Relaxed structures from a DFT study of an O vacancy near the interface of amorphous Al2O3 on amorphous InGaZn4O7

They can include metastable forms and reference structures, such as a clean host or a free molecule. Learned potentials proposed many of the starting structures, and made any amorphous part.

A reaction's end (Al52Ga11HIn11O154Zn44, charge +1), relaxed in r2SCAN:
273
Lattice="11 0 0 0 11 0 0 0 25.5228" pbc="T T T"
Al 3.599 1.364 0.05
Zn 3.543 4.4 0.053
Zn 0.538 1.339 0.248
O 5.497 3.89 0.16
O 8.546 7.758 0.166
Al 10.669 4.583 0.36
Zn 2.21 7.005 0.429
Zn 5.073 8.65 0.389
Ga 6.626 0.506 0.515
Zn 10.496 7.907 0.45
O 6.978 9.732 0.579
In 7.551 5.815 0.671
O 3.192 8.865 0.799
O 2.977 5.605 1.438
O 5.997 7.199 1.421
Zn 8.603 2.303 1.453
O 3.926 1.888 1.706
O 10.408 1.559 1.861
O 6.85 1.369 2.124
O 7.744 3.986 2.072
O 10.841 4.476 2.149
O 0.871 7.603 2.089
In 7.737 8.453 2.123
In 5.683 3.198 2.281
Zn 4.454 6.519 2.386
Zn 1.348 5.691 2.601
O 8.683 6.597 2.554
Zn 2.36 8.91 2.656
Zn 10.721 10.894 2.825
O 9.535 9.361 2.959
O 1.669 10.689 3.034
Ga 3.042 0.96 3.065
Zn 0.33 2.78 3.184
O 4.863 4.881 3.33
Zn 10.486 7.687 3.535
In 8.942 4.822 3.643
O 3.793 7.908 3.626
O 6.947 9.581 3.658
O 2.156 2.437 3.822
O 4.401 10.982 3.817
Zn 6.31 0.617 3.853
O 5.47 2.511 4.396
Zn 5.256 8.961 4.449
O 1.952 5.462 4.457
Ga 8.644 10.012 4.611
O 10.198 3.369 4.719
In 3.43 3.842 4.686
O 10.284 0.158 4.809
Zn 5.739 5.759 4.837
O 0.934 8.377 4.843
O 9.96 6.307 5.037
Zn 2.612 7.295 5.086
O 7.565 5.02 5.279
Zn 1.018 10.319 5.261
O 7.667 0.44 5.354
O 6.359 7.391 5.572
Zn 4.321 0.556 5.689
In 0.381 4.823 5.76
O 8.928 8.641 5.81
Zn 9.442 1.577 5.915
Ga 8.133 6.863 5.918
O 4.657 4.669 6.106
O 2.47 0.261 6.176
In 6.462 3.247 6.181
O 5.051 9.767 6.216
In 10.765 7.946 6.601
O 1.855 3.587 6.663
O 3.283 7.72 6.838
Zn 6.652 10.797 6.911
O 5.423 1.465 7.046
Zn 1.543 1.661 7.013
O 8.22 2.477 7.138
Zn 5.378 8.151 7.245
O 0.598 6.167 7.433
O 0.805 9.517 7.424
Zn 2.885 9.611 7.381
O 10.735 1.49 7.592
O 8.758 6.881 7.736
Zn 4.702 5.123 7.987
O 6.267 4.037 8.219
Zn 2.37 6.798 8.232
O 6.779 9.609 8.424
Zn 9.728 2.872 8.532
Ga 2.002 3.838 8.523
O 5.62 6.76 8.541
Zn 4.258 1.185 8.57
Zn 0.083 10.842 8.624
Zn 7.015 2.338 8.775
Zn 7.323 5.622 8.844
O 2.598 2.128 8.908
Zn 10.267 5.724 8.94
O 3.879 10.301 8.927
O 3.14 5.124 9.143
In 8.371 8.5 9.151
O 8.816 4.471 9.339
O 0.421 4.01 9.413
O 9.55 10.134 9.684
O 5.712 1.389 9.93
O 2.385 7.725 9.863
O 8.587 2.038 10.064
Zn 5.718 10.224 10.063
O 10.453 7.149 10.245
O 1.19 10.967 10.25
O 7.551 7.073 10.429
Zn 5.547 7.282 10.394
In 2.869 9.609 10.684
Ga 8.586 0.366 10.803
In 2.168 1.696 10.98
Ga 8.452 3.678 11.09
Ga 1.094 7.263 11.052
Zn 3.486 5.11 11.204
O 4.787 8.841 11.253
O 7.203 10.35 11.334
Ga 5.439 2.465 11.379
O 6.632 3.892 11.356
Zn 0.436 4.394 11.365
Zn 10.814 9.984 11.393
O 3.743 3.191 11.581
Zn 9.008 6.936 11.728
O 3.491 0.311 11.832
O 9.634 4.934 11.832
O 4.958 6.13 11.938
O 1.718 5.769 12.048
O 1.209 8.809 12.047
O 9.786 0.406 12.189
O 0.749 2.66 12.163
O 9.415 8.624 12.661
Zn 6.49 5.301 12.756
O 8.489 2.651 12.88
Zn 4.741 7.826 12.964
Zn 7.771 9.573 12.996
O 5.662 1.606 13.121
Ga 10.21 1.968 13.117
Al 4.139 0.531 13.426
O 8.023 6.195 13.613
Zn 0.035 8.585 13.686
Zn 9.691 5.248 13.78
O 3.026 7.517 13.877
Zn 4.298 3.281 13.973
Al 1.999 6.068 13.999
Ga 7.122 2.433 14.078
O 6.354 8.282 14.106
Zn 1.589 2.677 14.158
O 2.725 4.431 14.236
O 0.221 6.664 14.22
O 3.228 1.664 14.322
O 6.171 4.063 14.329
O 4.249 9.971 14.338
O 0.227 1.234 14.412
O 10.568 3.715 14.404
O 7.236 10.605 14.606
Al 2.881 8.901 14.939
O 1.265 9.607 14.851
Al 7.605 7.284 14.954
Al 5.817 9.71 15.211
Al 0.427 0.002 15.561
O 7.812 1.893 15.731
O 9.053 7.835 15.839
Al 8.184 0.193 15.929
Al 5.888 4.751 16.047
O 4.37 5.709 16.009
O 1.821 6.016 15.989
Al 0.17 6.699 16.043
O 9.767 10.439 15.975
Al 10.771 3.758 16.125
Al 2.969 4.45 16.128
O 4.576 3.248 16.178
O 1.517 3.251 16.292
O 6.893 6.332 16.253
O 5.288 0.15 16.569
O 10.077 5.401 16.576
O 3.196 8.387 16.596
O 6.374 8.883 16.691
O 1.024 0.544 17.047
O 7.353 4.112 17.023
Al 9.739 8.97 16.969
Al 4.83 1.778 17.089
O 0.324 8.176 17.074
O 9.866 2.821 17.253
Al 3.5 6.53 17.38
Al 7.973 2.495 17.5
Al 8.484 5.396 17.499
Al 1.647 2.016 17.591
O 7.748 0.053 17.679
Al 6.421 7.458 17.789
Al 1.909 8.636 17.814
O 3.069 4.763 17.916
Al 6.113 10.24 17.91
O 3.345 1.557 18.123
O 6.143 2.255 18.236
O 5.01 6.606 18.441
O 7.765 6.625 18.588
O 2.399 7.193 18.643
O 9.45 9.452 18.662
O 2.189 10.009 18.833
O 1.102 3.02 18.943
O 8.729 1.939 19.117
Al 10.166 3.099 19.107
O 9.156 4.601 19.064
O 5.946 8.91 19.086
Al 8.915 0.168 19.248
Al 3.457 0.136 19.3
H 3.678 2.435 19.32
Al 2.41 4.373 19.457
Al 5.889 3.106 19.73
O 3.918 3.143 20.004
O 6.46 4.714 20.061
O 1.056 5.375 20.106
Al 8.21 5.649 20.149
Al 5.178 5.946 20.07
Al 9.963 8.535 20.067
O 10.642 0.293 20.234
O 0.691 8.448 20.167
Al 1.954 7.05 20.356
Al 1.141 10.188 20.409
O 9.342 7.01 20.472
O 7.692 10.842 20.538
O 3.558 5.541 20.61
Al 5.014 8.642 20.578
Al 5.994 0.317 20.72
O 2.448 0.412 20.78
O 10.505 3.041 20.936
O 3.289 8.342 20.987
O 5.808 2.041 21.115
O 5.84 7.167 21.177
Al 0.554 4.356 21.435
O 9.464 9.22 21.632
O 5.282 9.999 21.65
Al 10.708 1.439 21.679
Al 4.179 2.631 21.882
O 2.216 3.738 22.006
O 8.381 5.548 22.02
O 1.834 6.654 22.148
Al 9.019 7.307 22.197
Al 8.336 10.501 22.232
O 0.894 10.115 22.351
O 9.195 1.135 22.515
Al 3.274 5.343 22.504
Al 2.315 0.318 22.587
O 3.925 1.146 22.782
O 4.716 4.086 22.772
Al 2.974 8.072 22.777
O 1.045 1.645 22.918
O 10.791 4.794 22.979
O 7.617 7.941 23.007
O 6.815 0.32 23.057
O 4.208 6.818 23.146
Al 5.967 7.219 23.094
Al 8.941 4.578 23.349
O 10.438 7.51 23.26
O 7.535 3.374 23.389
Al 10.586 9.333 23.384
Al 5.063 10.585 23.394
O 3.23 9.848 23.482
Al 7.885 1.656 23.583
Al 0.818 6.368 23.675
Al 1.623 3.27 23.784
O 8.94 9.957 23.896
Al 6.024 4.214 23.998
O 2.261 5.08 24.065
O 5.726 8.866 24.088
O 6.531 5.873 24.198
O 1.941 7.859 24.25
Al 7.681 8.897 24.561
O 3.026 2.749 24.736
Al 2.105 9.579 25.026
O 5.022 0.417 25.097
O 0.394 3.162 25.131
O 9.061 4.731 25.128
O 0.283 9.537 25.088
O 8.014 1.485 25.305
O 0.326 6.15 25.431
O 2.151 0.338 25.489

A reaction's end (Al52Ga11HIn11O154Zn44, charge +1), relaxed in r2SCAN:
273
Lattice="11 0 0 0 11 0 0 0 25.5228" pbc="T T T"
Al 3.604 1.367 0.061
Zn 3.569 4.412 0.063
Zn 0.548 1.349 0.247
O 5.525 3.915 0.174
O 8.55 7.753 0.17
Al 10.657 4.587 0.38
Zn 2.217 6.979 0.405
Zn 5.075 8.623 0.372
Ga 6.621 0.49 0.536
Zn 10.494 7.889 0.505
O 6.978 9.718 0.57
In 7.533 5.802 0.672
O 3.197 8.845 0.797
O 5.987 7.195 1.414
Zn 8.61 2.277 1.465
O 2.981 5.607 1.45
O 3.954 1.867 1.716
O 10.417 1.549 1.862
O 6.857 1.355 2.133
O 7.757 3.958 2.078
O 0.87 7.596 2.109
In 7.735 8.44 2.124
O 10.836 4.475 2.167
In 5.696 3.195 2.291
Zn 4.454 6.518 2.397
O 8.65 6.575 2.542
Zn 1.351 5.689 2.606
Zn 2.367 8.898 2.658
Zn 10.734 10.878 2.816
O 9.541 9.348 2.949
O 1.679 10.679 3.027
Ga 3.05 0.951 3.072
Zn 0.331 2.77 3.191
O 4.869 4.878 3.333
In 8.944 4.814 3.644
Zn 10.499 7.694 3.565
O 3.797 7.907 3.634
O 6.951 9.581 3.65
O 2.162 2.434 3.816
O 4.405 10.977 3.829
Zn 6.309 0.618 3.868
O 5.48 2.511 4.397
O 1.957 5.461 4.461
Zn 5.265 8.958 4.452
Ga 8.648 10.012 4.6
O 10.201 3.359 4.726
In 3.431 3.84 4.689
O 10.287 0.156 4.797
Zn 5.742 5.756 4.84
O 0.937 8.374 4.864
O 9.963 6.3 5.026
Zn 2.615 7.294 5.094
O 7.569 5.019 5.282
Zn 1.009 10.316 5.275
O 7.674 0.437 5.353
O 6.36 7.391 5.57
Zn 4.318 0.541 5.703
In 0.383 4.82 5.759
O 8.935 8.634 5.787
Zn 9.446 1.579 5.907
Ga 8.135 6.864 5.912
O 4.659 4.668 6.106
O 2.466 0.254 6.181
In 6.464 3.247 6.183
O 5.071 9.766 6.216
In 10.757 7.942 6.62
O 1.861 3.585 6.659
O 3.285 7.728 6.842
Zn 6.663 10.801 6.914
O 5.424 1.465 7.046
Zn 1.548 1.661 7.017
O 8.218 2.47 7.136
Zn 5.378 8.156 7.248
O 0.601 6.162 7.432
O 0.792 9.521 7.431
Zn 2.866 9.608 7.396
O 10.735 1.494 7.583
O 8.773 6.897 7.728
Zn 4.702 5.121 7.988
O 6.268 4.037 8.217
Zn 2.373 6.796 8.229
O 6.783 9.612 8.427
Zn 9.725 2.875 8.525
Ga 2.002 3.841 8.519
O 5.621 6.76 8.536
Zn 4.258 1.188 8.57
Zn 0.076 10.853 8.626
Zn 7.012 2.337 8.774
Zn 7.32 5.626 8.846
O 2.596 2.131 8.902
Zn 10.268 5.724 8.94
O 3.877 10.304 8.924
O 3.139 5.127 9.14
In 8.376 8.507 9.156
O 8.815 4.476 9.327
O 0.421 4.01 9.41
O 9.55 10.143 9.687
O 5.709 1.393 9.93
O 2.38 7.736 9.853
O 8.586 2.044 10.056
Zn 5.719 10.23 10.063
O 10.446 7.158 10.236
O 1.188 10.977 10.246
O 7.547 7.075 10.421
Zn 5.542 7.289 10.389
In 2.867 9.617 10.683
Ga 8.586 0.377 10.806
In 2.163 1.705 10.976
Ga 1.089 7.272 11.043
Ga 8.445 3.683 11.082
Zn 3.479 5.118 11.206
O 4.785 8.849 11.248
O 6.623 3.907 11.334
O 7.204 10.357 11.331
Ga 5.432 2.478 11.373
Zn 0.436 4.403 11.361
Zn 10.815 10 11.398
O 3.733 3.199 11.567
Zn 9.001 6.944 11.721
O 3.486 0.319 11.827
O 9.631 4.939 11.818
O 4.951 6.142 11.932
O 1.714 5.782 12.043
O 1.207 8.815 12.039
O 9.788 0.42 12.189
O 0.747 2.672 12.163
Zn 6.486 5.31 12.743
O 9.415 8.632 12.654
O 8.464 2.645 12.857
Zn 4.738 7.837 12.96
Zn 7.774 9.585 12.993
O 5.647 1.624 13.116
Ga 10.196 1.992 13.117
Al 4.132 0.541 13.42
O 8.022 6.214 13.587
Zn 0.034 8.581 13.678
Zn 9.693 5.276 13.763
O 3.027 7.533 13.879
Zn 4.294 3.286 13.979
Al 2.005 6.083 14.005
Ga 7.112 2.446 14.075
Zn 1.583 2.688 14.142
O 6.358 8.295 14.094
O 2.721 4.444 14.23
O 0.225 6.663 14.225
O 3.215 1.667 14.319
O 6.173 4.082 14.312
O 4.25 9.984 14.335
O 0.215 1.249 14.408
O 10.512 3.713 14.382
O 7.226 10.627 14.591
O 1.26 9.618 14.826
Al 7.611 7.291 14.938
Al 2.876 8.919 14.942
Al 5.821 9.717 15.197
Al 0.394 10.992 15.533
O 7.786 1.911 15.731
O 9.067 7.812 15.833
Al 8.188 0.219 15.906
O 9.738 10.41 15.921
Al 5.877 4.747 16.036
O 4.361 5.716 16.014
O 1.829 6.037 15.997
O 4.583 3.257 16.144
Al 10.725 3.762 16.101
Al 2.961 4.455 16.13
Al 0.171 6.711 16.054
O 1.474 3.275 16.245
O 6.867 6.334 16.213
O 5.307 0.141 16.581
O 10.078 5.407 16.58
O 3.187 8.429 16.601
O 6.435 8.876 16.667
O 7.329 4.119 17.035
Al 9.736 8.97 16.956
O 0.903 0.525 17.053
Al 4.794 1.782 17.072
O 0.33 8.196 17.075
O 9.822 2.842 17.239
Al 3.478 6.53 17.383
Al 1.583 2.009 17.498
Al 7.925 2.489 17.534
Al 8.496 5.367 17.517
O 7.778 0.073 17.671
Al 6.416 7.417 17.718
Al 1.915 8.675 17.839
Al 6.187 10.234 17.844
O 3.254 1.543 17.926
O 3.071 4.751 17.918
O 6.1 2.237 18.243
O 4.999 6.657 18.433
O 7.749 6.621 18.565
O 2.403 7.215 18.636
O 9.447 9.437 18.66
O 1.068 2.947 18.899
O 2.171 10.052 18.876
O 8.756 1.918 19.122
Al 10.17 3.091 19.096
O 9.141 4.587 19.078
O 5.84 9.054 19.072
Al 8.957 0.16 19.259
Al 3.21 0.41 19.283
H 4.835 0.222 19.424
Al 2.47 4.192 19.444
Al 5.67 3.121 19.705
O 6.399 4.72 20.03
Al 9.979 8.485 20.043
O 3.872 3.111 20.083
O 1.128 5.288 20.079
Al 8.16 5.62 20.148
Al 5.167 5.996 20.068
O 0.702 8.4 20.165
O 10.637 0.251 20.281
Al 2.01 6.964 20.343
O 9.313 6.981 20.458
Al 1.142 10.127 20.468
O 3.561 5.615 20.644
Al 4.98 8.732 20.576
O 7.759 10.836 20.582
O 2.349 0.467 20.828
O 10.532 3.038 20.933
O 3.266 8.387 21.005
O 5.829 2.122 21.145
Al 6.249 0.457 21.21
O 5.829 7.248 21.159
Al 0.578 4.355 21.439
O 9.512 9.164 21.631
O 5.229 10.1 21.644
Al 10.749 1.45 21.676
Al 4.128 2.679 21.855
O 8.352 5.545 22.024
O 2.21 3.739 22.064
O 1.814 6.641 22.152
Al 9.014 7.299 22.186
Al 8.486 10.485 22.233
O 0.912 10.074 22.399
O 9.248 1.142 22.545
Al 3.281 5.357 22.521
Al 2.3 0.341 22.627
O 3.911 1.174 22.793
O 4.695 4.104 22.816
Al 2.939 8.075 22.769
O 6.846 0.376 22.971
O 1.034 1.642 22.97
O 10.787 4.796 22.976
O 7.619 7.95 23.006
Al 5.958 7.24 23.071
O 4.198 6.851 23.157
O 10.416 7.479 23.285
O 7.551 3.379 23.41
Al 8.945 4.594 23.352
Al 10.621 9.282 23.434
Al 4.974 10.558 23.427
O 3.217 9.855 23.509
Al 7.94 1.678 23.601
Al 0.805 6.353 23.683
Al 1.624 3.286 23.814
O 8.963 9.95 23.9
Al 6.027 4.227 23.995
O 2.264 5.102 24.097
O 5.724 8.901 24.068
O 6.521 5.894 24.189
O 1.914 7.87 24.246
Al 7.695 8.885 24.561
O 3.011 2.761 24.785
O 5.034 0.43 25.085
O 0.381 3.172 25.145
O 9.058 4.742 25.134
O 0.278 9.524 25.139
Al 2.097 9.572 25.052
O 8.017 1.447 25.309
O 0.325 6.147 25.449
O 2.159 0.335 25.498

A reaction's end (Al52Ga11HIn11O154Zn44, charge +1), relaxed in r2SCAN:
273
Lattice="11 0 0 0 11 0 0 0 25.5228" pbc="T T T"
O 2.111 0.356 0.028
Al 3.551 1.395 0.079
Zn 3.522 4.414 0.058
O 5.473 3.901 0.169
O 8.501 7.777 0.17
Zn 0.485 1.347 0.268
Al 10.605 4.62 0.405
Zn 2.17 7.021 0.435
Zn 5.035 8.676 0.396
Ga 6.601 0.534 0.517
Zn 10.451 7.926 0.461
O 6.943 9.761 0.601
In 7.499 5.836 0.664
O 3.153 8.874 0.808
O 2.948 5.62 1.441
O 5.965 7.214 1.425
Zn 8.583 2.314 1.523
O 3.885 1.928 1.728
O 10.387 1.573 1.906
O 6.811 1.391 2.137
O 7.717 4.006 2.09
O 0.847 7.613 2.095
In 7.709 8.469 2.127
O 10.797 4.508 2.19
In 5.654 3.215 2.293
Zn 4.426 6.528 2.388
Zn 1.331 5.707 2.616
O 8.666 6.621 2.562
Zn 2.335 8.916 2.668
Zn 10.706 10.899 2.843
O 9.514 9.374 2.965
Ga 3.018 0.972 3.079
O 1.65 10.695 3.062
Zn 0.316 2.794 3.207
O 4.843 4.896 3.34
Zn 10.459 7.695 3.537
In 8.929 4.842 3.648
O 3.773 7.916 3.63
O 6.929 9.587 3.672
Zn 6.295 0.615 3.849
O 4.386 10.986 3.806
O 2.133 2.444 3.851
O 5.431 2.517 4.413
Zn 5.23 8.974 4.448
O 1.94 5.465 4.466
Ga 8.633 10.019 4.619
O 10.184 3.377 4.742
In 3.422 3.848 4.702
O 10.278 0.156 4.828
Zn 5.729 5.773 4.841
O 0.924 8.376 4.84
O 9.948 6.316 5.046
Zn 2.6 7.295 5.09
O 7.655 0.456 5.345
O 7.553 5.027 5.283
Zn 1.02 10.32 5.263
O 6.36 7.404 5.571
Zn 4.325 0.589 5.673
In 0.373 4.827 5.769
O 8.921 8.654 5.824
Zn 9.443 1.586 5.909
Ga 8.132 6.872 5.919
O 4.657 4.681 6.114
O 2.478 0.271 6.166
In 6.461 3.256 6.181
O 5.028 9.78 6.216
In 10.764 7.953 6.604
O 1.866 3.59 6.663
O 3.296 7.711 6.833
Zn 6.643 10.807 6.899
O 5.427 1.474 7.044
Zn 1.544 1.668 6.989
O 8.226 2.482 7.133
Zn 5.386 8.158 7.238
O 0.608 6.173 7.433
O 0.832 9.511 7.418
Zn 2.919 9.616 7.351
O 10.749 1.485 7.591
O 8.773 6.884 7.733
Zn 4.72 5.135 7.988
O 6.28 4.039 8.221
Zn 2.379 6.798 8.226
O 6.78 9.616 8.405
Zn 9.748 2.872 8.516
Ga 2.028 3.829 8.521
O 5.645 6.766 8.532
Zn 4.269 1.176 8.563
Zn 0.117 10.837 8.618
Zn 7.035 2.341 8.769
Zn 7.348 5.617 8.835
O 2.62 2.124 8.921
Zn 10.295 5.719 8.946
O 3.893 10.294 8.917
O 3.161 5.116 9.146
In 8.367 8.509 9.127
O 8.843 4.466 9.324
O 0.45 4.004 9.409
O 9.582 10.112 9.667
O 5.737 1.375 9.914
O 2.431 7.698 9.871
O 8.622 2.026 10.047
Zn 5.735 10.227 10.056
O 10.501 7.133 10.254
O 1.209 10.95 10.254
O 7.581 7.069 10.41
Zn 5.576 7.284 10.383
In 2.891 9.595 10.669
Ga 8.628 0.354 10.777
In 2.199 1.675 10.982
Ga 8.5 3.662 11.076
Ga 1.139 7.24 11.061
Zn 3.527 5.104 11.185
O 4.815 8.839 11.241
O 6.675 3.867 11.321
O 7.247 10.33 11.303
Ga 5.48 2.442 11.368
Zn 0.498 4.372 11.356
Zn 10.837 9.945 11.388
O 3.793 3.188 11.612
Zn 9.047 6.926 11.695
O 3.535 0.296 11.804
O 9.7 4.902 11.807
O 4.992 6.126 11.925
O 1.767 5.754 12.066
O 1.247 8.787 12.05
O 9.815 0.381 12.179
O 0.79 2.64 12.169
Zn 6.53 5.278 12.708
O 9.456 8.606 12.67
O 8.53 2.636 12.866
Zn 4.767 7.827 12.947
Zn 7.82 9.587 12.975
O 5.706 1.558 13.091
Ga 10.244 1.944 13.099
Al 4.174 0.509 13.404
O 8.098 6.18 13.5
Zn 9.773 5.251 13.746
Zn 0.075 8.56 13.695
Zn 4.297 3.27 13.893
O 3.08 7.511 13.903
Ga 7.15 2.399 14.048
Al 2.067 6.061 14.007
O 6.405 8.282 14.055
Zn 1.612 2.674 14.173
O 3.245 1.646 14.277
O 6.193 4.026 14.254
O 2.764 4.435 14.271
O 0.306 6.65 14.282
O 4.282 9.948 14.312
O 0.231 1.243 14.431
O 10.617 3.727 14.407
O 7.266 10.574 14.603
Al 7.679 7.263 14.826
O 1.296 9.619 14.821
Al 2.905 8.911 14.948
Al 5.846 9.671 15.182
Al 0.427 10.98 15.55
O 7.833 1.885 15.711
O 9.022 7.83 15.828
Al 8.222 0.191 15.904
O 9.776 10.399 15.931
Al 5.92 4.679 15.964
O 6.851 6.274 15.998
O 4.612 3.226 16.108
Al 10.82 3.749 16.124
O 4.431 5.689 16.081
O 1.941 6.029 16.069
Al 0.303 6.694 16.107
Al 3.048 4.415 16.174
O 1.552 3.245 16.293
O 5.323 0.127 16.511
O 10.203 5.407 16.626
O 3.195 8.438 16.615
O 6.307 8.79 16.72
O 7.41 4.128 16.978
Al 9.745 8.945 16.953
O 0.943 0.511 17.067
Al 4.809 1.752 17.051
O 0.362 8.208 17.075
O 9.845 2.885 17.25
Al 3.473 6.548 17.384
Al 7.936 2.48 17.497
Al 6.451 7.182 17.478
O 7.754 0.022 17.639
Al 1.652 1.969 17.559
Al 8.659 5.253 17.555
Al 6.15 10.203 17.788
Al 1.948 8.726 17.875
O 3.316 1.538 17.971
O 3.162 4.739 17.978
O 6.125 2.288 18.171
O 7.774 6.528 18.439
O 5.029 6.793 18.452
O 9.43 9.425 18.642
O 2.395 7.225 18.652
O 1.104 2.95 18.926
O 2.25 10.086 18.926
O 8.747 1.893 19.078
Al 10.194 3.032 19.112
O 9.189 4.558 19.147
Al 8.91 0.129 19.261
O 5.762 9.451 19.293
Al 3.395 0.433 19.416
Al 2.495 4.212 19.486
Al 5.675 3.1 19.676
O 6.391 4.716 19.998
Al 5.154 5.997 20.044
O 1.112 5.287 20.101
Al 8.145 5.62 20.131
Al 9.934 8.543 20.072
O 10.591 0.238 20.246
O 3.943 3.075 20.179
O 0.664 8.431 20.16
Al 5.877 0.129 20.437
Al 1.953 6.996 20.354
O 9.197 7.05 20.43
Al 1.133 10.18 20.426
O 7.677 10.818 20.542
O 3.551 5.593 20.642
Al 4.909 8.691 20.641
O 2.265 0.551 20.843
O 10.528 2.975 20.938
O 6.216 1.969 20.953
O 3.205 8.38 21.029
H 7.157 2.062 21.164
O 5.8 7.226 21.157
Al 0.533 4.32 21.427
Al 10.711 1.378 21.702
O 9.436 9.206 21.654
O 5.253 10.034 21.713
Al 3.813 2.777 21.956
O 8.372 5.529 22.008
O 2.184 3.711 22.061
O 1.793 6.646 22.159
Al 8.964 7.315 22.182
Al 8.274 10.501 22.232
O 0.849 10.125 22.376
O 9.158 1.143 22.509
Al 3.26 5.419 22.538
Al 2.27 0.35 22.631
O 3.897 1.212 22.752
O 4.654 4.115 22.816
Al 2.911 8.124 22.8
O 0.981 1.654 23.02
O 10.784 4.738 22.991
O 7.58 7.949 23.015
Al 5.927 7.258 23.107
O 6.818 0.33 23.172
O 4.167 6.885 23.167
O 10.391 7.488 23.25
O 7.515 3.353 23.402
Al 8.915 4.573 23.355
Al 10.538 9.323 23.385
Al 5.055 10.679 23.39
O 3.18 9.903 23.517
Al 7.911 1.638 23.66
Al 0.779 6.375 23.685
Al 1.519 3.311 23.853
O 8.909 9.963 23.902
Al 5.991 4.209 23.998
O 2.222 5.107 24.083
O 5.703 8.889 24.114
O 6.488 5.876 24.181
O 1.886 7.884 24.257
Al 7.632 8.926 24.568
O 2.957 2.768 24.753
O 4.984 0.474 25.112
O 9.018 4.761 25.131
O 0.236 9.549 25.1
Al 2.059 9.606 25.051
O 0.331 3.19 25.209
O 8.046 1.494 25.373
O 0.281 6.167 25.442
